Relaxed structures from a DFT study of an extra F atom in amorphous Ru50Ta50

They can include metastable forms, forms that only their symmetry keeps from distorting, and reference structures, such as a clean host or a free molecule. Many lattices were held, and may come from another functional. Learned potentials proposed many of the starting structures, and made any amorphous part.

A cell of the glass with one added F atom (1 F, 50 Ru and 50 Ta atoms), relaxed in r2SCAN:
101
Lattice="11.4335 -0.0151 0.0539 -0.0152 12.0234 -0.1531 0.0526 -0.1505 11.7445" pbc="T T T"
Ta 7.969 1.357 0.247
Ru 5.713 0.322 0.443
Ta 3.458 10.918 0.369
Ru 1.93 8.398 0.521
Ru 8.161 10.732 0.485
Ru 3.461 2.024 0.635
Ru 11.342 6.36 0.69
Ta 9.988 8.769 0.805
Ru 7.283 8.169 1.027
Ru 0.756 10.613 0.979
Ru 4.178 4.939 1.082
Ta 4.376 8.002 1.194
Ta 10.242 0.02 1.487
Ru 0.504 2.196 1.654
Ta 8.769 6.04 1.704
Ta 5.728 2.777 1.765
Ru 9.02 2.96 1.984
Ru 6.243 5.972 2.065
Ta 2.181 6.217 2.153
Ta 5.871 10.543 2.304
Ta 11.351 4.508 2.459
Ru 3.181 9.937 2.653
Ta 2.817 3.316 2.838
Ru 4.234 0.632 2.921
Ta 0.652 8.677 2.933
Ru 8.085 0.139 3.021
Ta 1.584 0.176 2.952
Ta 8.726 9.409 2.979
Ru 5.59 8.226 3.45
Ru 10.255 7.069 3.499
Ta 7.161 4.308 3.6
Ru 10.773 10.951 3.629
Ta 10.348 1.668 3.873
Ta 4.505 5.694 3.968
Ru 3.147 7.869 4.348
Ru 9.893 4.371 4.396
Ru 1.27 5.646 4.394
Ru 0.933 2.854 4.595
Ru 5.178 2.912 4.594
Ta 7.725 7.081 4.592
Ta 6.017 0.534 4.711
Ru 7.101 10.033 4.742
Ru 8.049 2.213 4.791
Ta 1.846 10.136 5.101
Ru 4.365 10.594 5.123
Ta 3.015 1.206 5.195
Ta 8.813 11.737 5.345
Ru 3.014 4.006 5.635
Ta 10.367 9.185 5.589
Ru 9.87 6.468 6.04
Ru 0.934 7.777 5.979
Ta 0.258 0.266 6.114
Ta 5.396 8.111 6.073
Ta 8.199 4.537 6.223
Ru 5.716 5.26 6.23
Ta 3.07 6.321 6.53
Ru 10.15 2.506 6.597
Ta 0.344 4.743 6.763
Ru 8.059 8.684 6.814
Ru 4.798 0.972 7.2
Ru 1.742 2.147 7.177
Ta 7.044 2.31 7.234
F 7.872 0.239 7.314
Ru 3.343 8.98 7.341
Ta 6.168 10.845 7.307
Ta 2.814 11.557 7.566
Ta 4.404 3.477 7.668
Ta 0.723 9.701 7.81
Ta 7.324 6.652 7.986
Ru 9.821 10.302 8.057
Ta 10.33 7.364 8.207
Ta 9.61 0.862 8.446
Ru 2.282 4.51 8.638
Ru 1.697 7.189 8.586
Ta 9.309 4.565 8.748
Ru 4.578 6.269 8.706
Ru 0.567 0.243 8.834
Ru 5.972 8.786 8.775
Ru 6.629 4.285 8.894
Ta 0.276 2.85 9.155
Ru 2.996 1.88 9.516
Ru 4.546 11.206 9.521
Ru 7.322 11.394 9.744
Ru 8.239 2.378 9.791
Ru 11.45 5.378 9.837
Ta 5.705 1.563 9.936
Ta 8.371 8.776 9.943
Ta 3.714 8.462 10.026
Ru 1.818 10.259 10.129
Ta 0.227 8.128 10.443
Ta 4.407 4.011 10.496
Ta 10.338 10.897 10.49
Ru 9.041 6.505 10.744
Ta 2.593 6.141 10.896
Ta 6.143 6.539 10.881
Ru 10.559 1.551 11.172
Ta 5.984 9.609 11.234
Ta 1.538 0.663 11.276
Ta 9.888 3.976 11.571
Ru 7.088 4.112 11.634
Ta 1.597 3.754 11.697

A cell of the glass after its guest was taken out (50 Ru and 50 Ta atoms), relaxed in r2SCAN:
100
Lattice="11.4335 -0.0151 0.0539 -0.0152 12.0234 -0.1531 0.0526 -0.1505 11.7445" pbc="T T T"
Ta 7.986 1.399 0.276
Ta 3.463 10.929 0.365
Ru 5.721 0.333 0.459
Ru 1.931 8.401 0.519
Ru 8.15 10.754 0.465
Ru 3.455 2.033 0.628
Ru 11.322 6.359 0.686
Ta 9.967 8.771 0.802
Ru 7.271 8.201 0.994
Ru 0.747 10.6 0.982
Ru 4.15 4.953 1.053
Ta 4.386 8.018 1.189
Ta 10.23 -0.004 1.519
Ru 0.506 2.201 1.654
Ta 8.755 6.063 1.683
Ta 5.708 2.777 1.777
Ru 9.02 2.959 2.006
Ru 6.229 5.986 2.039
Ta 2.165 6.216 2.127
Ta 5.886 10.56 2.322
Ta 11.328 4.503 2.477
Ru 3.177 9.944 2.655
Ta 2.818 3.309 2.838
Ru 4.245 0.627 2.933
Ta 0.646 8.66 2.949
Ru 8.058 0.146 3.042
Ta 1.589 0.177 2.953
Ta 8.718 9.426 2.993
Ru 10.241 7.046 3.501
Ru 5.618 8.239 3.451
Ta 7.149 4.32 3.566
Ru 10.782 10.946 3.645
Ta 10.35 1.649 3.883
Ta 4.485 5.724 3.931
Ru 9.841 4.36 4.439
Ru 1.281 5.649 4.378
Ru 3.142 7.901 4.367
Ru 0.929 2.863 4.597
Ru 5.176 2.924 4.583
Ta 7.723 7.056 4.608
Ta 6.038 0.515 4.818
Ru 8.035 2.21 4.784
Ru 7.144 10.037 4.778
Ta 1.837 10.144 5.104
Ru 4.365 10.569 5.085
Ta 3.042 1.186 5.202
Ta 8.804 11.819 5.489
Ta 10.328 9.179 5.583
Ru 3.008 4.006 5.653
Ru 9.84 6.4 6.05
Ru 0.895 7.766 5.973
Ta 0.273 0.282 6.119
Ta 5.424 8.233 6.091
Ta 8.02 4.439 6.231
Ru 5.628 5.349 6.2
Ru 10.13 2.461 6.536
Ta 3.08 6.332 6.519
Ta 0.378 4.73 6.758
Ru 8.048 8.601 6.837
Ru 4.815 0.898 7.226
Ru 1.78 2.135 7.168
Ta 7.188 1.925 7.319
Ru 3.262 8.962 7.285
Ta 6.616 10.996 7.428
Ta 4.532 3.417 7.611
Ta 2.809 11.529 7.61
Ta 0.656 9.706 7.806
Ta 7.309 6.609 8.002
Ru 9.694 10.341 8.048
Ta 10.311 7.357 8.186
Ta 9.519 0.808 8.403
Ru 2.33 4.482 8.612
Ta 9.373 4.558 8.649
Ru 1.689 7.174 8.581
Ru 4.566 6.314 8.696
Ru 0.533 0.236 8.82
Ru 5.946 8.818 8.751
Ru 6.591 4.255 8.913
Ta 0.271 2.832 9.138
Ru 2.998 1.87 9.503
Ru 4.566 11.223 9.535
Ru 7.443 11.613 9.711
Ru 8.319 2.47 9.813
Ru 11.454 5.352 9.822
Ta 8.342 8.768 9.912
Ta 5.712 1.614 9.994
Ta 3.72 8.503 10.009
Ru 1.795 10.253 10.125
Ta 4.395 4.039 10.438
Ta 0.215 8.11 10.433
Ta 10.354 10.869 10.502
Ru 9.016 6.484 10.704
Ta 2.579 6.162 10.883
Ta 6.128 6.558 10.881
Ru 10.582 1.529 11.2
Ta 5.989 9.655 11.194
Ta 1.549 0.662 11.26
Ta 9.898 3.974 11.547
Ru 7.059 4.099 11.648
Ta 1.59 3.735 11.682

A cell of the glass with one added F atom (1 F, 50 Ru and 50 Ta atoms), relaxed in r2SCAN:
101
Lattice="11.7462 -0.0309 0.1008 -0.0328 11.5284 0.1656 0.1004 0.1648 11.9206" pbc="T T T"
Ta 6.135 8.765 0.221
Ta 9.92 0.36 0.291
Ru 8.43 7.578 0.307
Ta 3.643 4.192 0.452
Ta 6.418 5.75 0.507
Ru 10.509 9.258 0.534
Ta 10.646 6.258 0.681
Ru 8.529 3.428 0.755
Ru 1.765 2.536 0.917
Ru 11.359 3.833 0.951
Ta 3.08 7.683 1.079
Ru 4.417 1.484 1.151
Ta 7.227 1.057 1.498
Ru 7.976 10.092 1.766
Ru 6.009 3.526 1.966
Ru 0.533 7.604 1.982
F 4.95 8.599 2.015
Ta 4.937 10.745 2.201
Ru 11.47 1.01 2.29
Ta 1.49 5.242 2.503
Ta 0.026 10.084 2.537
Ru 6.894 7.553 2.592
Ru 2.421 9.674 2.554
Ta 2.48 0.743 2.68
Ta 9.881 2.939 2.842
Ta 8.011 5.12 2.77
Ta 9.428 7.992 2.788
Ru 3.383 3.388 2.975
Ta 4.675 5.671 3.07
Ru 10.619 5.52 3.338
Ta 9.368 11.461 3.547
Ta 5.144 1.672 3.789
Ru 0.514 3.057 3.783
Ru 2.712 7.209 3.784
Ru 7.828 2.161 3.926
Ru 6.597 11.205 4.156
Ta 0.133 7.609 4.509
Ru 5.877 4.065 4.641
Ta 4.889 8.569 4.698
Ta 0.607 0.282 4.783
Ta 7.911 9.167 4.841
Ru 3.83 10.982 4.774
Ta 7.063 6.406 4.929
Ru 2.751 1.96 5.11
Ru 2.231 4.725 5.051
Ru 1.818 9.389 5.212
Ru 10.546 9.761 5.209
Ru 8.688 4.39 5.457
Ta 11.382 4.879 5.711
Ru 9.432 7.186 5.669
Ta 10.033 2.22 5.78
Ru 4.536 6.348 5.76
Ru 8.685 0.064 5.997
Ta 7.07 2.253 6.375
Ru 4.779 1.261 6.511
Ta 2.101 6.805 6.526
Ta 6.1 10.615 6.62
Ta 0.955 2.515 6.736
Ta 4.006 3.966 6.714
Ta 6.591 7.858 7.113
Ru 2.196 11.413 7.109
Ru 6.479 4.849 7.158
Ta 0.37 9.193 7.299
Ru 11.156 11.553 7.28
Ta 3.558 9.11 7.378
Ru 11.386 6.7 7.734
Ta 8.827 6.023 7.85
Ta 9.065 9.354 7.762
Ru 1.574 4.763 8.029
Ru 3.016 2.169 8.219
Ta 10.674 3.805 8.316
Ru 7.188 0.475 8.406
Ta 4.438 6.435 8.456
Ru 8.237 3.282 8.647
Ta 9.651 0.946 8.78
Ta 5.574 2.486 8.845
Ru 4.312 11.349 8.918
Ru 6.309 9.523 9.076
Ru 0.646 1.263 9.224
Ta 1.756 7.42 9.454
Ta 1.903 10.57 9.472
Ru 3.715 4.362 9.735
Ru 6.449 5.168 9.709
Ta 7.434 7.495 9.908
Ru 10.964 10.379 9.924
Ta 10.406 7.886 9.975
Ru 11.437 5.565 10.203
Ta 4.159 8.886 10.242
Ta 1.229 3.504 10.385
Ta 3.425 1.665 10.743
Ru 10.39 2.783 10.689
Ta 8.891 5.048 10.691
Ta 8.484 10.23 10.676
Ru 7.973 1.55 10.844
Ru 4.46 6.597 11.147
Ta 5.834 11.574 11.136
Ta 6.1 3.127 11.368
Ru 1.252 8.841 11.466
Ta 0.99 0.232 11.758
Ru 1.79 5.942 11.858
Ru 3.368 10.734 11.907

A cell of the glass with one added F atom (1 F, 50 Ru and 50 Ta atoms), relaxed in r2SCAN:
101
Lattice="11.7586 0.2087 -0.0592 0.2053 11.7459 -0.09 -0.057 -0.0901 11.7183" pbc="T T T"
Ta 1.829 10.825 -0.087
Ta 8.859 11.132 -0.08
Ta 3.068 8.224 -0.03
Ru 1.771 1.901 0.07
Ta 2.665 4.77 0.267
Ru 4.219 0.483 0.51
F 8.467 1.508 0.545
Ru 10.68 3.742 0.625
Ru 11.334 0.593 0.951
Ta 6.274 2.055 0.957
Ta 7.035 6.775 1.09
Ta 11.08 9.63 1.208
Ru 10.127 6.614 1.333
Ru 4.101 9.973 1.527
Ru 5.124 4.614 1.734
Ta 0.947 6.476 1.726
Ru 6.749 11.11 1.682
Ta 8.189 4.481 1.855
Ta 3.562 2.538 2.04
Ta 8.457 8.93 2.091
Ru 2.151 0.206 2.268
Ta 0.657 2.669 2.271
Ru 1.637 9.02 2.41
Ta 9.703 2.092 2.544
Ta 3.829 6.995 2.504
Ru 9.455 11.142 2.692
Ru 2.384 4.57 3.008
Ta 5.76 9.061 3.162
Ru 7.369 1.425 3.296
Ta 0.22 11.317 3.347
Ta 10.801 5.009 3.525
Ru 11.202 7.979 3.499
Ta 4.825 0.451 3.642
Ta 5.871 3.313 3.746
Ru 8.826 6.682 3.676
Ta 6.304 6.235 3.976
Ta 3.07 10.127 4.182
Ru 7.461 10.82 4.309
Ta 1.964 1.611 4.431
Ru 8.554 3.781 4.426
Ta 1.593 6.609 4.54
Ru 11.048 2.043 4.691
Ru 4.171 5.406 4.706
Ta 9.28 8.883 5.035
Ru 10.31 11.188 5.302
Ru 3.817 2.853 5.385
Ru 1.052 4.095 5.384
Ru 6.87 8.238 5.447
Ta 0.719 9.151 5.521
Ta 8.518 1.363 5.636
Ru 5.283 10.332 5.59
Ta 4.092 7.882 5.701
Ru 1.05 11.646 5.972
Ta 8.266 5.728 6.077
Ru 5.992 1.206 6.245
Ta 10.899 6.816 6.198
Ta 10.471 3.827 6.429
Ta 3.381 0.434 6.521
Ta 5.911 3.85 6.671
Ru 7.903 10.583 6.869
Ta 2.902 5.076 7.015
Ru 5.648 6.325 7.088
Ru 1.625 7.434 7.15
Ru 10.688 1.274 7.361
Ru 3.245 9.851 7.413
Ta 1.231 2.34 7.495
Ru 8.327 2.871 7.646
Ta 8.44 7.949 7.729
Ta 10.547 9.948 7.66
Ru 5.921 8.924 7.89
Ru 0.469 5.097 7.993
Ru 4.034 2.493 8.058
Ta 5.701 11.357 8.238
Ru 1.14 11.352 8.452
Ta 9.681 5.626 8.612
Ta 8.581 0.445 8.709
Ru 7.224 4.925 8.785
Ta 3.961 7.614 8.764
Ru 11.205 7.637 8.921
Ta 1.459 9.037 9.242
Ta 6.233 2.286 9.335
Ru 10.681 3.352 9.255
Ta 4.567 4.802 9.369
Ru 1.92 3.435 9.625
Ru 8.021 9.763 9.569
Ta 2.959 0.739 9.702
Ru 2.119 6.275 9.719
Ta 6.695 7.036 9.848
Ru 4.107 10.011 10.145
Ta 11.499 1.203 10.17
Ru 10.936 10.331 10.273
Ru 6.244 0.126 10.638
Ta 8.704 2.779 10.708
Ta 11.704 5.435 10.76
Ru 8.907 5.367 11.009
Ta 9.283 8.033 10.989
Ru 4.147 2.899 11.061
Ru 6.55 4.235 11.287
Ru 4.679 6.371 11.379
Ru 0.439 7.787 11.397
Ta 6.238 9.198 11.613

A cell of the glass after its guest was taken out (50 Ru and 50 Ta atoms), relaxed in r2SCAN:
100
Lattice="11.7586 0.2087 -0.0592 0.2053 11.7459 -0.09 -0.057 -0.0901 11.7183" pbc="T T T"
Ru 1.896 1.807 0.019
Ta 2.393 7.974 0.007
Ta 8.986 11.407 0.008
Ta 2.82 4.784 0.306
Ru 4.279 0.373 0.614
Ru 11.337 0.498 0.875
Ta 6.352 2.103 1.03
Ta 11.291 9.363 0.972
Ru 10.423 4.13 1.109
Ta 6.992 6.857 1.098
Ru 9.905 6.784 1.353
Ru 4.106 9.672 1.43
Ta 0.755 6.196 1.602
Ru 5.083 4.662 1.706
Ru 6.85 11.154 1.66
Ta 3.562 2.484 2.023
Ta 0.678 2.736 2.018
Ta 8.03 4.453 2.05
Ta 8.543 8.951 2.105
Ru 2.398 11.761 2.118
Ta 9.712 1.942 2.393
Ta 3.754 6.935 2.424
Ru 1.65 8.971 2.37
Ru 9.537 11.077 2.65
Ru 2.322 4.585 3.067
Ta 5.776 9.027 3.11
Ru 7.387 1.458 3.293
Ta 0.283 11.194 3.28
Ta 10.804 4.991 3.547
Ru 11.187 8.042 3.505
Ta 4.853 0.401 3.574
Ta 5.785 3.318 3.77
Ru 8.788 6.673 3.757
Ta 6.246 6.214 4.043
Ta 3.078 10.113 4.249
Ta 1.957 1.592 4.331
Ru 7.479 10.776 4.272
Ta 1.595 6.819 4.406
Ru 8.532 3.803 4.47
Ru 11.119 2.044 4.594
Ru 4.065 5.434 4.819
Ta 9.28 8.856 5.11
Ru 10.421 11.146 5.223
Ru 3.812 2.816 5.369
Ru 1.143 4.142 5.464
Ru 6.825 8.236 5.476
Ru 5.202 10.309 5.524
Ta 8.571 1.288 5.564
Ta 4.062 7.807 5.827
Ta 0.678 9.144 5.907
Ru 1.124 11.655 5.906
Ta 11.005 6.615 6.007
Ru 6.043 1.206 6.221
Ta 8.263 5.755 6.165
Ta 10.51 3.806 6.441
Ta 3.413 0.447 6.525
Ta 5.875 3.898 6.682
Ru 7.89 10.63 6.825
Ta 2.965 4.999 7.165
Ru 5.726 6.352 7.225
Ru 10.709 1.361 7.274
Ru 8.246 2.964 7.347
Ru 1.757 7.271 7.251
Ta 1.309 2.379 7.459
Ru 3.241 9.887 7.479
Ta 10.407 10.548 7.719
Ta 8.404 8.091 7.763
Ru 5.908 8.968 7.924
Ru 4.162 2.479 8.066
Ru 0.486 5.049 8.151
Ru 10.912 8.135 8.161
Ta 5.779 11.431 8.245
Ru 1.151 11.336 8.459
Ta 9.851 5.834 8.711
Ru 7.434 4.88 8.799
Ta 8.572 0.753 8.88
Ta 3.921 7.651 8.854
Ru 10.222 3.301 9.21
Ta 1.276 8.957 9.289
Ta 6.386 2.436 9.378
Ta 4.674 4.846 9.508
Ru 7.967 9.963 9.527
Ta 3.073 0.65 9.627
Ru 2.125 3.332 9.629
Ru 2.244 6.077 9.848
Ta 6.733 7.06 9.793
Ta 11.536 1.329 10.135
Ru 4.121 9.835 10.225
Ru 10.9 10.348 10.259
Ru 6.295 0.314 10.722
Ru 11.561 7.276 10.763
Ta 0.064 4.382 10.859
Ta 9.118 8.19 10.928
Ru 4.313 2.744 11.038
Ru 8.952 5.407 11.01
Ta 8.781 2.6 11.169
Ru 6.56 4.39 11.346
Ru 4.756 6.979 11.507
Ta 1.873 10.741 11.476
Ta 6.386 9.359 11.561

A cell of the glass after its guest was taken out (50 Ru and 50 Ta atoms), relaxed in r2SCAN:
100
Lattice="11.7586 0.2087 -0.0592 0.2053 11.7459 -0.09 -0.057 -0.0901 11.7183" pbc="T T T"
Ta 1.785 10.811 -0.082
Ta 8.929 11.293 -0.067
Ta 3.065 8.202 -0.012
Ru 1.75 1.905 0.077
Ta 2.674 4.801 0.264
Ru 4.18 0.462 0.482
Ru 10.679 3.718 0.637
Ru 11.23 0.664 0.897
Ta 6.291 2.067 0.954
Ta 7.055 6.755 1.078
Ta 11.071 9.598 1.217
Ru 10.117 6.609 1.315
Ru 4.083 9.97 1.507
Ru 5.112 4.625 1.733
Ta 0.932 6.454 1.725
Ru 6.755 11.088 1.655
Ta 8.201 4.441 1.852
Ta 3.575 2.523 2.024
Ta 8.44 8.919 2.106
Ru 2.115 0.195 2.25
Ta 0.674 2.687 2.29
Ru 1.601 9.069 2.389
Ta 9.694 2.074 2.472
Ta 3.82 6.994 2.505
Ru 9.452 11.138 2.651
Ru 2.387 4.572 3.009
Ru 7.39 1.435 3.167
Ta 5.742 9.066 3.152
Ta 0.224 11.315 3.343
Ta 10.794 4.997 3.531
Ru 11.208 7.967 3.5
Ta 4.835 0.459 3.645
Ta 5.875 3.312 3.738
Ru 8.828 6.672 3.677
Ta 6.303 6.233 3.973
Ta 3.098 10.124 4.195
Ru 7.465 10.849 4.301
Ta 1.972 1.606 4.423
Ru 8.527 3.797 4.439
Ta 1.6 6.63 4.531
Ru 11.025 2.062 4.672
Ru 4.158 5.403 4.729
Ta 9.288 8.891 5.012
Ru 10.3 11.206 5.272
Ru 3.829 2.833 5.39
Ru 1.062 4.086 5.396
Ru 6.867 8.253 5.43
Ta 0.742 9.168 5.54
Ta 8.482 1.364 5.571
Ru 5.263 10.338 5.566
Ta 4.118 7.851 5.735
Ru 1.026 11.674 5.96
Ta 8.263 5.757 6.095
Ta 10.916 6.826 6.193
Ru 5.987 1.182 6.296
Ta 10.453 3.84 6.443
Ta 3.373 0.449 6.542
Ta 5.869 3.855 6.66
Ru 7.941 10.591 6.871
Ta 2.89 5.072 7.032
Ru 5.729 6.321 7.126
Ru 1.66 7.425 7.152
Ru 10.65 1.3 7.341
Ru 3.255 9.872 7.422
Ta 1.197 2.355 7.496
Ru 8.238 2.87 7.539
Ta 8.468 8.037 7.706
Ta 10.575 10.011 7.654
Ru 5.937 8.937 7.892
Ru 0.448 5.082 8.012
Ru 4.016 2.493 8.086
Ta 5.712 11.358 8.268
Ru 1.116 11.349 8.433
Ta 9.694 5.734 8.628
Ta 8.591 0.484 8.743
Ta 3.995 7.627 8.803
Ru 7.311 4.778 8.853
Ru 11.235 7.673 8.9
Ru 10.473 3.366 9.303
Ta 1.494 9.043 9.252
Ta 6.242 2.282 9.382
Ta 4.581 4.795 9.379
Ru 1.885 3.421 9.645
Ru 8.037 9.787 9.595
Ta 2.926 0.703 9.708
Ru 2.147 6.267 9.706
Ta 6.753 6.966 9.771
Ta 11.449 1.24 10.129
Ru 4.146 10.022 10.137
Ru 10.965 10.309 10.274
Ru 6.318 0.164 10.702
Ta 11.697 5.417 10.746
Ta 8.717 2.49 10.992
Ru 4.128 2.892 11.037
Ru 8.908 5.285 11.008
Ta 9.295 8.026 10.954
Ru 6.566 4.206 11.326
Ru 4.739 6.405 11.34
Ru 0.457 7.764 11.394
Ta 6.271 9.188 11.587
